Relaxed structures: Cmcm FeAl6(100) on Imma Zn2SnO4(100) [spinel (110)]

1 cell of FeAl6(100) on 1 of Zn2SnO4(100), with [010] along [010]; the film is strained by −0.1% and −2.4% in the plane and +0.9% along its normal. The learned potential PET-MAD placed the film on the substrate, for up to three pairs of terminations. DFT then relaxed up to 6 Å on each side of the interface, with the rest of the substrate held and the rest of the film rigid, and the same atoms of each slab alone.

The interface (48 Al, 8 Fe, 64 O, 16 Sn and 32 Zn atoms), relaxed in r2SCAN+rVV10:
168
Lattice="6.236 0 0 0 8.6596 0 0 0 53.76" pbc="T T F"
O 6.038 6.796 7.337
O 0.669 1.798 7.53
Sn 0.138 8.655 7.97
Zn 0.736 5.498 8.126
O 4.754 8.602 9.129
Zn 1.648 1.905 9.212
O 1.656 8.512 9.232
O 1.516 4.312 9.254
O 4.718 4.628 9.321
Zn 4.628 6.718 9.421
Zn 4.685 1.179 10.63
O 3.034 2.311 10.564
Sn 3.134 4.346 10.617
O 0.119 2.265 10.684
Sn 6.201 4.283 10.735
O 6.176 6.345 10.766
O 3.19 6.373 10.767
Zn 1.556 7.447 10.794
O 1.583 4.298 12.066
O 4.642 4.304 12.109
Zn 1.571 2.182 12.198
Zn 4.68 6.451 12.245
O 1.563 0.047 12.331
O 4.673 8.648 12.3
Sn 0 0 13.698
Sn 3.118 0 13.698
O 0.106 2.038 13.698
O 3.013 2.038 13.698
Zn 4.677 3.108 13.698
Zn 1.559 5.552 13.698
O 3.224 6.622 13.698
O 6.13 6.622 13.698
O 1.559 0.006 15.098
O 4.677 8.654 15.098
Zn 1.559 2.165 15.194
Zn 4.677 6.495 15.194
O 1.559 4.324 15.291
O 4.677 4.335 15.291
Zn 4.677 1.222 16.691
O 0.106 2.292 16.691
O 3.013 2.292 16.691
Sn 0 4.33 16.691
Sn 3.118 4.33 16.691
O 3.224 6.368 16.691
O 6.13 6.368 16.691
Zn 1.559 7.438 16.691
O 1.559 4.324 18.09
O 4.677 4.335 18.09
Zn 1.559 2.165 18.187
Zn 4.677 6.495 18.187
O 1.559 0.006 18.284
O 4.677 8.654 18.284
Sn 0 0 19.683
Sn 3.118 0 19.683
O 0.106 2.038 19.683
O 3.013 2.038 19.683
Zn 4.677 3.108 19.683
Zn 1.559 5.552 19.683
O 3.224 6.622 19.683
O 6.13 6.622 19.683
O 1.559 0.006 21.082
O 4.677 8.654 21.082
Zn 1.559 2.165 21.179
Zn 4.677 6.495 21.179
O 1.559 4.324 21.276
O 4.677 4.335 21.276
Zn 4.677 1.222 22.675
O 0.106 2.292 22.675
O 3.013 2.292 22.675
Sn 0 4.33 22.675
Sn 3.118 4.33 22.675
O 3.224 6.368 22.675
O 6.13 6.368 22.675
Zn 1.559 7.438 22.675
O 1.559 4.324 24.074
O 4.677 4.335 24.074
Zn 1.559 2.165 24.171
Zn 4.677 6.495 24.171
O 1.559 0.006 24.268
O 4.677 8.654 24.268
Sn 0 0 25.667
Sn 3.118 0 25.667
O 0.106 2.038 25.667
O 3.013 2.038 25.667
Zn 4.677 3.108 25.667
Zn 1.559 5.552 25.667
O 3.224 6.622 25.667
O 6.13 6.622 25.667
O 4.678 8.632 27.026
O 1.56 0.021 27.082
Zn 1.564 2.245 27.095
Zn 4.668 6.461 27.149
O 4.678 4.338 27.286
O 1.569 4.389 27.312
Zn 4.686 1.311 28.473
O 0.132 2.326 28.64
O 2.981 2.318 28.603
Sn 0.024 4.376 28.69
Sn 3.116 4.356 28.726
O 3.218 6.393 28.727
O 6.127 6.412 28.706
Zn 1.561 7.46 28.737
Zn 1.5 1.659 29.91
O 4.628 0.228 30.029
O 4.712 4.461 29.983
Zn 4.7 6.98 30.037
O 1.552 4.238 30.176
O 1.424 8.441 30.434
Sn 3.834 1.319 31.518
Zn 5.088 3.897 31.721
Al 1.721 3.548 31.915
O 4.392 6.903 32.006
Al 1.322 8.411 32.19
O 3.156 4.572 32.355
Al 2.919 6.29 32.768
Al 6.051 1.96 33.059
Al 5.283 7.575 33.425
Al 0.004 4.87 33.74
Al 3.688 3.664 33.945
Al 3.304 0.929 34.13
Fe 1.218 7.001 34.148
Fe 1.594 2.694 34.396
Al 1.007 0.482 35.229
Al 1.807 4.872 35.42
Al 3.299 7.138 35.399
Al 5.803 2.789 35.568
Al 0.044 6.864 36.291
Al 2.768 2.478 36.446
Al 4.404 4.862 36.448
Al 4.705 0.487 36.469
Al 0.531 4.072 37.747
Al 2.356 8.405 37.693
Al 0.56 1.474 37.803
Fe 4.789 2.737 37.833
Al 2.31 5.84 37.827
Fe 4.329 7.058 37.8
Al 4.554 0.584 39.101
Al 2.731 2.748 39.146
Al 4.553 4.911 39.098
Al 0.138 7.08 39.146
Al 5.85 2.747 40.148
Al 3.256 7.076 40.148
Al 1.44 0.583 40.196
Al 1.43 4.912 40.194
Al 3.654 1.462 41.507
Fe 1.659 2.747 41.505
Al 3.65 4.034 41.502
Al 5.448 5.791 41.505
Fe 1.209 7.076 41.505
Al 5.459 8.371 41.505
Al 1.433 0.585 42.841
Al 1.437 4.914 42.837
Al 5.898 2.752 42.906
Al 3.209 7.083 42.901
Al 2.754 2.747 43.799
Al 0.11 7.074 43.797
Al 4.557 0.585 43.906
Al 4.542 4.914 43.902
Fe 4.821 2.751 45.111
Fe 4.279 7.08 45.109
Al 0.573 4.012 45.447
Al 0.573 1.49 45.457
Al 2.287 5.824 45.455
Al 2.297 8.347 45.452
Al 2.8 2.75 46.423
Al 0.065 7.091 46.414
Al 4.555 0.592 46.472
Al 4.554 4.921 46.462

The strained slab of Cmcm FeAl6(100) alone (48 Al and 8 Fe atoms), relaxed in r2SCAN+rVV10:
56
Lattice="6.236 0 0 0 8.6596 0 0 0 26.88" pbc="T T F"
Al 1.599 0.396 6.631
Al 5.952 2.4 6.637
Al 1.266 4.723 6.634
Al 3.149 6.733 6.635
Al 3.712 3.817 7.145
Al 5.391 8.148 7.126
Al 3.748 1.343 7.842
Al 5.351 5.679 7.84
Fe 1.741 2.636 7.917
Fe 1.123 6.966 7.914
Al 1.198 0.516 9.135
Al 1.663 4.846 9.137
Al 5.878 2.842 9.234
Al 3.221 7.173 9.234
Al 2.801 2.582 10.133
Al 0.063 6.913 10.133
Al 4.728 0.525 10.221
Al 4.372 4.855 10.219
Al 0.496 4.115 11.514
Al 2.368 8.446 11.514
Al 0.566 1.533 11.569
Fe 4.782 2.756 11.584
Al 2.297 5.863 11.569
Fe 4.318 7.086 11.583
Al 4.551 0.618 12.866
Al 2.728 2.781 12.912
Al 4.55 4.944 12.864
Al 0.135 7.113 12.912
Al 5.847 2.78 13.913
Al 3.253 7.109 13.913
Al 1.437 0.616 13.961
Al 1.427 4.945 13.96
Al 3.651 1.495 15.272
Fe 1.656 2.78 15.271
Al 3.647 4.067 15.268
Al 5.445 5.824 15.271
Fe 1.206 7.109 15.271
Al 5.456 8.404 15.271
Al 1.431 0.618 16.607
Al 1.434 4.947 16.602
Al 5.895 2.785 16.671
Al 3.206 7.116 16.666
Al 2.751 2.78 17.565
Al 0.107 7.107 17.562
Al 4.554 0.619 17.672
Al 4.539 4.947 17.667
Fe 4.818 2.784 18.876
Fe 4.276 7.113 18.875
Al 0.57 1.523 19.222
Al 0.57 4.045 19.212
Al 2.284 5.857 19.22
Al 2.295 8.38 19.217
Al 4.552 0.625 20.237
Al 2.797 2.783 20.188
Al 4.551 4.954 20.227
Al 0.062 7.124 20.179

The interface (48 Al, 8 Fe, 64 O, 16 Sn and 32 Zn atoms), relaxed in r2SCAN+rVV10:
168
Lattice="6.236 0 0 0 8.6596 0 0 0 51.84" pbc="T T F"
O 4.678 8.449 6.624
O 1.559 8.485 6.667
Zn 4.679 6.546 6.829
Sn 0.044 0.073 7.902
Sn 3.076 0.074 7.9
O 3.232 6.504 8.047
O 6.124 6.5 8.047
O 0.079 2.069 8.134
O 3.04 2.07 8.133
Zn 1.561 5.753 8.415
Zn 4.679 2.835 8.494
O 1.56 8.603 9.421
O 4.678 8.624 9.378
Zn 1.561 2.143 9.488
O 1.56 4.321 9.705
O 4.676 4.372 9.705
Zn 4.676 6.604 9.65
Zn 4.676 1.171 11.017
O 0.1 2.283 11.08
O 3.015 2.283 11.08
Sn 3.12 4.318 11.098
Sn 6.234 4.318 11.097
O 3.209 6.367 11.082
O 6.143 6.367 11.081
Zn 1.559 7.493 11.052
O 1.559 4.324 12.48
O 4.677 4.335 12.48
Zn 1.559 2.165 12.577
Zn 4.677 6.495 12.577
O 1.559 0.006 12.674
O 4.677 8.654 12.674
Sn 0 0 14.073
Sn 3.118 0 14.073
O 0.106 2.038 14.073
O 3.013 2.038 14.073
Zn 4.677 3.108 14.073
Zn 1.559 5.552 14.073
O 3.224 6.622 14.073
O 6.13 6.622 14.073
O 1.559 0.006 15.472
O 4.677 8.654 15.472
Zn 1.559 2.165 15.569
Zn 4.677 6.495 15.569
O 1.559 4.324 15.666
O 4.677 4.335 15.666
Zn 4.677 1.222 17.065
O 0.106 2.292 17.065
O 3.013 2.292 17.065
Sn 0 4.33 17.065
Sn 3.118 4.33 17.065
O 3.224 6.368 17.065
O 6.13 6.368 17.065
Zn 1.559 7.438 17.065
O 1.559 4.324 18.465
O 4.677 4.335 18.465
Zn 1.559 2.165 18.561
Zn 4.677 6.495 18.561
O 1.559 0.006 18.658
O 4.677 8.654 18.658
Sn 0 0 20.058
Sn 3.118 0 20.058
O 0.106 2.038 20.058
O 3.013 2.038 20.058
Zn 4.677 3.108 20.058
Zn 1.559 5.552 20.058
O 3.224 6.622 20.058
O 6.13 6.622 20.058
O 1.559 0.006 21.457
O 4.677 8.654 21.457
Zn 1.559 2.165 21.554
Zn 4.677 6.495 21.554
O 1.559 4.324 21.651
O 4.677 4.335 21.651
Zn 4.677 1.222 23.05
O 0.106 2.292 23.05
O 3.013 2.292 23.05
Sn 0 4.33 23.05
Sn 3.118 4.33 23.05
O 3.224 6.368 23.05
O 6.13 6.368 23.05
Zn 1.559 7.438 23.05
O 1.559 4.324 24.449
O 4.677 4.335 24.449
Zn 1.559 2.165 24.546
Zn 4.677 6.495 24.546
O 1.559 0.006 24.643
O 4.677 8.654 24.643
Sn 6.234 0.002 26.026
O 0.108 2.034 26.039
Zn 4.676 3.083 26.011
Zn 1.56 5.58 25.973
Sn 3.113 8.656 26.04
O 2.99 2.037 26.112
O 3.231 6.616 26.06
O 6.133 6.622 26.055
O 1.55 8.627 27.444
O 4.674 8.63 27.43
Zn 4.697 6.503 27.51
Zn 1.528 2.091 27.587
O 4.68 4.349 27.599
O 1.541 4.37 27.595
Sn 3.098 4.358 28.913
O 0.084 2.281 28.978
Sn 0.018 4.304 28.995
Zn 4.729 1.001 29.134
O 3.089 2.308 29.131
O 3.26 6.411 29.124
O 5.951 6.358 29.186
Zn 1.471 7.525 29.166
O 1.608 4.368 30.337
O 4.654 4.472 30.347
Zn 0.527 0.708 30.538
Al 4.524 6.497 30.513
Al 2.799 1.895 30.876
Al 1.955 7.588 31.739
Al 4.75 0.421 31.996
Al 4.996 3.67 31.962
Al 1.603 4.214 32.179
Al 1.035 1.586 32.843
Al 6.007 6.136 32.824
Fe 3.871 7.021 32.906
Fe 3.254 2.602 33.047
Al 3.648 4.822 33.985
Al 3.279 0.44 34.095
Al 5.283 2.488 34.342
Al 1.825 6.835 34.278
Al 2.166 2.737 35.199
Al 0.322 4.808 35.234
Al 4.883 7.082 35.16
Al 0.516 0.451 35.253
Al 4.445 1.284 36.57
Fe 0.175 2.635 36.648
Al 4.417 3.895 36.586
Al 2.625 5.618 36.555
Fe 0.658 6.961 36.638
Al 2.651 8.213 36.608
Al 0.419 0.455 37.902
Al 0.42 4.788 37.905
Al 2.241 2.623 37.95
Al 4.833 6.952 37.95
Al 3.532 0.456 38.998
Al 5.359 2.62 38.952
Al 3.542 4.786 39
Al 1.716 6.95 38.952
Al 1.315 1.334 40.309
Fe 3.312 2.62 40.309
Al 1.326 3.915 40.309
Al 5.757 5.665 40.311
Fe 3.761 6.95 40.309
Al 5.753 8.238 40.306
Al 3.54 0.458 41.641
Al 3.536 4.789 41.645
Al 5.311 2.626 41.705
Al 1.765 6.955 41.709
Al 2.212 2.618 42.601
Al 4.856 6.95 42.603
Al 0.408 0.458 42.706
Al 0.423 4.789 42.711
Fe 0.145 2.624 43.913
Fe 0.688 6.955 43.915
Al 4.389 1.368 44.259
Al 4.4 3.891 44.255
Al 2.676 5.693 44.261
Al 2.675 8.216 44.251
Al 2.167 2.635 45.218
Al 4.902 6.953 45.227
Al 0.421 0.465 45.266
Al 0.422 4.795 45.276
